Relaxed structures from a DFT study of these cases:
- the reaction Al(Me2amd)2* + F* + H(Me2amd)(g) → Al(Me2amd)3* + HF(g) (Me2amd = N,N'-dimethylacetamidinate) at a top Al atom (originally bonded to 5 F) on α-AlF3(01-12) at its fivefold site
- the reaction Al(Me2amd)3* → Al vacancy + Al(Me2amd)3(g) (Me2amd = N,N'-dimethylacetamidinate) at a top Al atom (originally bonded to 5 F) on α-AlF3(01-12) at its fivefold site
- the reaction Al* + 3 F* → Al vacancy + AlF3(g) at a top Al atom (originally bonded to 5 F) on α-AlF3(01-12) at its fivefold site
- the reaction Al* + 3 F* + 3 H(Me2amd)(g) → Al vacancy + Al(Me2amd)3(g) + 3 HF(g) (Me2amd = N,N'-dimethylacetamidinate) at a top Al atom (originally bonded to 5 F) on α-AlF3(01-12) at its fivefold site
- the vacancy left by removing a top Al atom (originally bonded to 5 F) and 3 F on α-AlF3(01-12) at its fivefold site
- the etch reaction AlF3(s) + 3 H(Me2amd)(g) → Al(Me2amd)3(g) + 3 HF(g) (Me2amd = N,N'-dimethylacetamidinate) of bulk AlF3 (R-3c)
- a top Al atom (originally bonded to 5 F) carrying 2 Me2amd (the surface has 2 F fewer; Me2amd = N,N'-dimethylacetamidinate) on α-AlF3(01-12) at its fivefold site
- a top Al atom (originally bonded to 5 F) carrying 3 Me2amd (the surface has 3 F fewer; Me2amd = N,N'-dimethylacetamidinate) on α-AlF3(01-12) at its fivefold site

They can include metastable forms and reference structures, such as a clean host or a free molecule. Learned potentials proposed many of the starting structures, and made any amorphous part.

A slab (Al48C12F141H27N6), relaxed in r2SCAN+rVV10 with the first 56 atoms held:
234
Lattice="13.872 0 0 0.5614 13.8607 0 0 0 30" pbc="T T F"
F 6.68 0.451 6
F 13.616 0.451 6.001
F 3.353 3.916 6
F 10.285 3.914 6.001
F 6.958 7.379 6.001
F 13.898 7.383 6
F 3.633 10.847 6
F 10.57 10.849 6
F 1.965 0.369 7.363
F 8.901 0.369 7.363
F 3.991 1.794 7.396
F 10.927 1.794 7.397
F 5.574 3.834 7.363
F 12.509 3.834 7.362
F 0.663 5.26 7.395
F 7.6 5.259 7.396
F 2.246 7.3 7.363
F 9.181 7.299 7.362
F 4.272 8.725 7.396
F 11.207 8.725 7.395
F 5.854 10.765 7.363
F 12.791 10.765 7.363
F 0.944 12.19 7.396
F 7.88 12.19 7.396
Al 0.153 0.141 7.579
Al 7.089 0.141 7.579
Al 3.762 3.606 7.579
Al 10.697 3.606 7.58
Al 0.434 7.072 7.579
Al 7.37 7.071 7.579
Al 4.042 10.536 7.579
Al 10.978 10.537 7.579
Al 3.605 0.18 7.966
Al 10.541 0.18 7.967
Al 0.277 3.646 7.966
Al 7.214 3.645 7.967
Al 3.886 7.111 7.966
Al 10.822 7.111 7.965
Al 0.559 10.576 7.966
Al 7.494 10.576 7.966
F 6.93 1.913 8.076
F 13.866 1.913 8.076
F 2.002 3.298 8.083
F 8.938 3.297 8.086
F 3.603 5.378 8.076
F 10.539 5.378 8.075
F 5.611 6.763 8.085
F 12.546 6.763 8.082
F 7.211 8.843 8.075
F 14.147 8.843 8.077
F 2.283 10.227 8.084
F 9.219 10.228 8.083
F 3.883 12.308 8.076
F 10.819 12.308 8.077
F 5.891 13.693 8.084
F 12.827 13.693 8.084
F 11.07 3.354 9.44
F 0.821 6.803 9.41
F 4.425 10.265 9.419
F 11.367 10.266 9.418
F 1.097 13.733 9.427
F 8.031 13.703 9.404
F 4.093 3.368 9.492
F 7.726 6.825 9.463
F 3.284 0.598 9.618
F 10.22 0.59 9.613
F 6.845 4.084 9.595
F 13.886 4.102 9.605
F 3.609 7.521 9.623
F 10.524 7.571 9.608
F 7.174 10.981 9.619
F 14.112 11.01 9.613
F 7.597 1.992 10.809
F 9.041 4.06 10.756
F 11.283 5.517 10.795
F 5.452 0.573 10.857
F 12.399 0.588 10.873
F 0.678 2.016 10.894
F 12.694 7.567 10.882
F 7.881 8.938 10.944
F 0.956 8.96 10.867
F 2.409 11.004 10.873
F 9.345 10.979 10.87
F 4.551 12.403 10.874
F 11.482 12.406 10.881
F 2.132 4.057 11.049
F 4.269 5.469 10.98
F 5.76 7.523 10.995
Al 0.269 0.28 11.139
Al 7.211 0.27 11.101
Al 0.555 7.213 11.11
Al 4.162 10.67 11.128
Al 11.098 10.664 11.123
Al 10.788 3.788 11.23
Al 7.524 7.183 11.224
Al 3.743 0.269 11.349
Al 10.676 0.301 11.346
Al 3.903 3.728 11.275
Al 7.379 3.733 11.282
Al 0.378 3.753 11.316
Al 10.983 7.182 11.342
Al 0.697 10.683 11.337
Al 7.633 10.668 11.346
Al 4.026 7.211 11.354
F 10.412 2.031 11.611
F 5.638 3.387 11.623
F 12.543 3.409 11.566
F 7.117 5.476 11.638
F 14.033 5.523 11.619
F 2.259 6.902 11.59
F 9.254 6.856 11.598
F 3.762 8.985 11.597
F 10.731 8.968 11.624
F 5.875 10.361 11.632
F 12.82 10.361 11.623
F 7.384 12.434 11.606
F 14.323 12.438 11.626
F 2.546 13.811 11.622
F 9.476 13.807 11.611
F 3.502 2.011 11.655
F 6.87 0.747 12.838
F 10.474 4.329 12.799
F 13.821 0.725 12.898
F 14.149 7.697 12.856
F 3.841 11.134 12.875
F 10.774 11.128 12.871
F 7.821 3.364 12.974
F 7.378 7.601 12.989
F 0.654 3.451 13.08
F 3.703 4.103 13.064
F 4.307 6.998 13.074
F 11.386 6.972 13.101
F 1.098 10.409 13.07
F 8.041 10.452 13.078
F 4.701 13.808 13.07
F 11.647 13.813 13.05
F 8.039 5.537 14.301
F 1.051 5.604 14.346
F 2.107 0.605 14.418
F 9.052 0.641 14.361
F 4.288 2.077 14.368
F 11.464 2.07 14.394
F 5.92 4.163 14.434
F 12.947 11.031 14.404
Al 0.354 0.413 14.538
Al 7.307 0.429 14.458
Al 0.705 7.335 14.467
F 4.543 9.098 14.461
F 11.471 9.078 14.511
Al 4.259 10.822 14.511
Al 11.208 10.86 14.501
F 6.011 11.052 14.454
F 1.206 12.527 14.458
F 8.158 12.55 14.452
F 2.412 7.633 14.564
F 9.439 7.583 14.609
Al 7.652 3.839 14.7
Al 7.683 7.245 14.741
Al 10.854 0.568 14.821
Al 0.697 3.813 14.782
Al 4.16 3.822 14.848
Al 3.888 0.404 14.894
F 5.933 6.971 14.88
Al 4.19 7.314 14.891
Al 11.168 7.262 14.913
Al 0.837 10.787 14.889
Al 7.771 10.783 14.882
F 9.373 3.424 15.042
F 5.713 0.103 15.119
F 7.207 2.086 15.086
F 3.832 5.577 15.093
F 12.973 6.985 15.079
F 0.504 8.986 15.095
F 7.475 9.01 15.064
F 2.628 10.497 15.12
F 9.6 10.54 15.133
F 4.141 12.449 15.14
F 11.122 12.526 15.118
F 0.315 2.062 15.179
F 2.343 3.563 15.202
F 12.658 0.062 15.256
F 10.812 5.518 15.252
F 13.408 4.362 15.822
Al 10.027 4.404 16.382
F 3.574 0.725 16.504
F 4.581 3.543 16.466
F 4.079 7.708 16.533
H 12.6 9.122 16.496
F 0.492 11.113 16.503
F 7.554 11.144 16.516
H 9.353 13.305 16.649
N 10.282 0.937 16.679
N 7.863 4.404 16.69
N 7.639 6.743 16.698
N 11.113 7.674 16.827
H 8.226 2.407 17.244
C 7.267 5.573 17.16
C 11.789 8.932 17.189
H 11.105 9.793 17.18
H 6.513 2.85 17.333
N 11.112 3.067 17.275
H 6.241 8.266 17.266
H 7.947 8.713 17.331
C 10.119 13.685 17.325
C 10.91 1.763 17.524
C 7.53 3.201 17.515
C 7.242 7.906 17.516
H 10.753 12.828 17.569
H 12.342 4.697 17.786
N 10.178 5.734 17.802
C 10.557 7.017 17.846
H 13.113 3.145 17.967
H 5.569 4.597 17.957
C 12.174 3.678 18.106
H 9.051 0.156 18.233
C 6.182 5.466 18.191
H 5.542 6.344 18.151
H 12.25 8.887 18.173
H 7.644 3.408 18.579
H 7.267 7.662 18.578
C 11.437 1.208 18.827
H 12.522 1.32 18.85
H 11.215 0.155 18.94
H 9.618 4.093 18.965
H 10.229 8.831 18.96
C 9.69 5.174 19.062
C 10.349 7.768 19.143
H 11.92 3.68 19.169
H 6.56 5.351 19.21
H 8.699 5.546 19.337
H 11.047 1.752 19.692
H 9.462 7.418 19.66
H 11.197 7.636 19.821
H 10.368 5.375 19.894
